Relaxed structures from a DFT study of the reaction Cl* + H* → HCl(g) (recombinative desorption) at two bonded surface atoms (Ga-Cl and N-H) on otherwise clean GaN(10-10)

They can include metastable forms and reference structures, such as a clean host or a free molecule. Learned potentials proposed many of the starting structures, and made any amorphous part.

A slab (ClGa48H17N48), relaxed in r2SCAN+rVV10 with the first 48 atoms held:
114
Lattice="12.7076 0 0 0 10.3482 0 0 0 22.5" pbc="T T F"
H 0 4.658 6
H 3.177 4.658 6
H 6.354 4.658 6
H 9.531 4.658 6
H 0 9.832 6
H 3.177 9.832 6
H 6.354 9.832 6
H 9.531 9.832 6
H 0 2.281 6.529
H 3.177 2.281 6.529
H 6.354 2.281 6.529
H 9.531 2.281 6.529
H 0 7.455 6.529
H 3.177 7.455 6.529
H 6.354 7.455 6.529
H 9.531 7.455 6.529
Ga 0 0 7.483
Ga 3.177 0 7.483
Ga 6.354 0 7.483
Ga 9.531 0 7.483
N 0 1.949 7.483
N 3.177 1.949 7.483
N 6.354 1.949 7.483
N 9.531 1.949 7.483
Ga 0 5.174 7.483
Ga 3.177 5.174 7.483
Ga 6.354 5.174 7.483
Ga 9.531 5.174 7.483
N 0 7.123 7.483
N 3.177 7.123 7.483
N 6.354 7.123 7.483
N 9.531 7.123 7.483
Ga 1.589 2.587 8.4
Ga 4.765 2.587 8.4
Ga 7.942 2.587 8.4
Ga 11.119 2.587 8.4
N 1.589 4.536 8.4
N 4.765 4.536 8.4
N 7.942 4.536 8.4
N 11.119 4.536 8.4
Ga 1.589 7.761 8.4
Ga 4.765 7.761 8.4
Ga 7.942 7.761 8.4
Ga 11.119 7.761 8.4
N 1.589 9.71 8.4
N 4.765 9.71 8.4
N 7.942 9.71 8.4
N 11.119 9.71 8.4
N 1.595 1.93 10.224
N 4.765 1.923 10.214
N 7.936 1.93 10.224
N 11.119 1.926 10.224
Ga 1.586 5.129 10.243
Ga 4.765 5.139 10.233
Ga 7.944 5.129 10.243
Ga 11.119 5.131 10.249
N 1.589 7.094 10.221
N 4.765 7.1 10.221
N 7.942 7.094 10.221
N 11.119 7.096 10.221
Ga 1.586 10.314 10.243
Ga 4.765 10.309 10.244
Ga 7.944 10.314 10.243
Ga 11.119 10.308 10.246
Ga 0.005 2.584 11.113
Ga 3.194 2.569 11.134
Ga 6.336 2.569 11.134
Ga 9.526 2.584 11.113
Ga 0 7.761 11.109
Ga 3.173 7.772 11.1
Ga 6.357 7.772 11.1
Ga 9.531 7.761 11.109
N 0.003 4.522 11.168
N 3.19 4.515 11.159
N 6.341 4.515 11.159
N 9.528 4.522 11.168
N 0 9.696 11.161
N 3.173 9.701 11.156
N 6.358 9.701 11.156
N 9.531 9.697 11.161
N 0.003 1.905 13.005
N 3.194 1.923 12.994
N 6.337 1.923 12.995
N 9.527 1.906 13.005
Ga 3.134 5.129 13.02
Ga 6.397 5.129 13.02
N 0.001 7.074 12.999
N 3.174 7.069 12.991
N 6.357 7.069 12.991
N 9.53 7.074 12.999
Ga 0 5.127 13.095
Ga 9.531 5.127 13.095
Ga -0.001 10.306 13.087
Ga 3.171 10.324 13.084
Ga 6.36 10.324 13.084
Ga 9.532 10.306 13.087
Ga 11.119 2.719 13.643
Ga 1.588 7.901 13.635
Ga 4.765 7.907 13.6
Ga 7.943 7.901 13.635
Ga 11.119 7.896 13.638
Ga 1.603 2.709 13.651
Ga 7.928 2.709 13.651
N 4.765 9.683 13.843
Ga 4.765 2.551 13.937
N 1.596 4.51 13.895
N 4.765 4.502 13.851
N 7.935 4.51 13.895
N 11.119 4.511 13.896
N 1.589 9.689 13.882
N 7.942 9.689 13.882
N 11.119 9.686 13.887
H 4.765 4.775 14.835
Cl 4.764 2.105 16.059
